Relaxed surfaces of AlPBe3Se3 (Pmc21)

Miller indices refer to the conventional cell with roughly a = 7.4 Å, b = 6.4 Å, c = 6.1 Å. A slab's termination, or an adsorbate's site, needn't be the most stable one. Unless it was free, the lattice is the bulk crystal's, which may come from another functional.

A (010) slab (4 Al, 12 Be, 4 P and 12 Se atoms), relaxed in r2SCAN:
32
Lattice="6.1031 0 0 0 7.4012 0 0 0 24.6765" pbc="T T F"
Se 3.909 1.939 6.876
Se 3.909 5.462 6.876
Be 5.944 1.833 7.492
Be 5.944 5.568 7.492
P 0.781 0 7.909
Be 3.206 3.701 8.038
Al 3.136 0 8.09
Se 0.875 3.701 8.058
Al 0.027 0 10.139
Be 0.083 3.701 10.202
Se 3.932 3.701 10.187
P 3.816 0 10.33
Be 3.193 1.839 11.227
Be 3.193 5.562 11.227
Se 0.91 1.942 11.309
Se 0.91 5.459 11.309
Be 0.141 1.839 13.45
Se 3.962 1.942 13.367
Se 3.962 5.459 13.367
Be 0.141 5.562 13.45
P 0.765 0 14.346
Al 3.079 0 14.537
Se 0.881 3.701 14.489
Be 3.135 3.701 14.475
Al 0.085 0 16.586
Be 0.154 3.701 16.639
Se 3.926 3.701 16.619
P 3.833 0 16.767
Be 2.893 1.833 17.185
Be 2.893 5.568 17.185
Se 0.857 1.939 17.8
Se 0.857 5.462 17.8

A (100) slab (4 Al, 12 Be, 4 P and 12 Se atoms), relaxed in r2SCAN with the first 16 atoms held:
32
Lattice="6.1031 0 0 0 6.4067 0 0 0 26.9635" pbc="T T F"
P 0.735 1.993 10.661
Al 3.048 2.214 10.661
Al 6.099 4.193 10.661
P 3.786 4.413 10.661
Be 0.096 1.103 12.501
Be 3.147 5.304 12.501
Se 3.922 1.028 12.602
Se 0.87 5.378 12.602
Se 0.852 2.152 14.361
Be 3.113 2.159 14.361
Be 0.061 4.248 14.361
Se 3.904 4.255 14.361
Se 3.922 1.028 16.12
Se 0.87 5.378 16.12
Be 0.096 1.103 16.221
Be 3.147 5.304 16.221
Se 0.842 2.116 6.909
Se 3.893 4.291 6.909
Be 2.899 2.464 7.384
Be 5.951 3.943 7.384
Se 3.912 1.022 8.688
Se 0.86 5.385 8.688
Be 0.104 1.133 8.786
Be 3.155 5.274 8.786
P 0.743 2.024 18.052
Al 3.071 2.173 18.131
Al 0.019 4.234 18.131
P 3.794 4.383 18.052
Be 5.965 0.777 19.474
Be 2.913 5.63 19.474
Se 3.908 1.044 20.101
Se 0.857 5.363 20.101

A (120) slab (8 Al, 24 Be, 8 P and 24 Se atoms), relaxed in r2SCAN with the first 27 atoms held:
64
Lattice="6.1031 0 0 0 16.1295 0 0 0 26.7314" pbc="T T F"
Se 0.87 4.602 10.952
Se 3.922 8.983 11.297
Be 0.096 8.919 11.405
Se 0.852 11.043 11.629
Be 3.113 11.046 11.636
Al 6.099 15.25 12.033
P 3.786 15.338 12.235
Be 3.147 1.251 12.321
Se 0.87 1.373 12.349
Se 3.922 5.419 12.84
Be 0.096 5.541 12.867
P 0.735 7.584 12.954
Al 3.048 7.672 13.156
Be 0.061 11.876 13.553
Se 3.904 11.879 13.559
Be 3.147 14.002 13.784
Se 0.87 13.939 13.892
Se 3.922 2.19 14.237
Be 0.096 2.127 14.345
Se 0.852 4.251 14.569
Be 3.113 4.254 14.576
Al 6.099 8.458 14.973
P 3.786 8.545 15.175
Be 3.147 10.588 15.261
Se 0.87 10.711 15.289
Se 3.922 14.756 15.779
Be 0.096 14.878 15.807
Se 3.907 2.82 6.909
P 0.661 5.101 6.983
Be 5.965 3.245 7.458
Al 2.788 4.77 7.635
Se 3.887 15.705 8.284
Be 3.174 1.635 8.665
Se 0.848 1.672 8.678
Be 5.922 15.868 8.889
Al 0.057 5.998 9.035
P 3.816 5.989 9.295
Se 0.833 8.264 9.361
Be 2.849 7.764 9.803
Se 3.883 12.162 9.85
P 0.759 14.356 9.998
Al 3.113 14.43 10.184
Be 5.929 12.51 10.345
Se 3.902 2.525 10.627
Be 0.058 2.55 10.636
Be 3.149 4.638 10.864
P 0.73 0.797 15.91
Al 3.05 0.872 16.086
Be 2.872 7.045 16.313
Be 0.128 5.121 16.537
Se 3.9 5.107 16.531
Be 5.877 11.805 16.835
Se 0.825 7.209 16.884
Se 3.861 11.413 17.25
Be 3.191 13.494 17.527
Se 0.858 13.553 17.519
Be 2.864 3.62 17.786
Al 0.047 1.724 17.952
P 3.798 1.778 18.126
Se 0.831 3.974 18.313
Be 5.919 14.773 19.003
Be 2.909 0.182 19.178
Se 3.871 14.399 19.446
Se 0.839 0.354 19.805
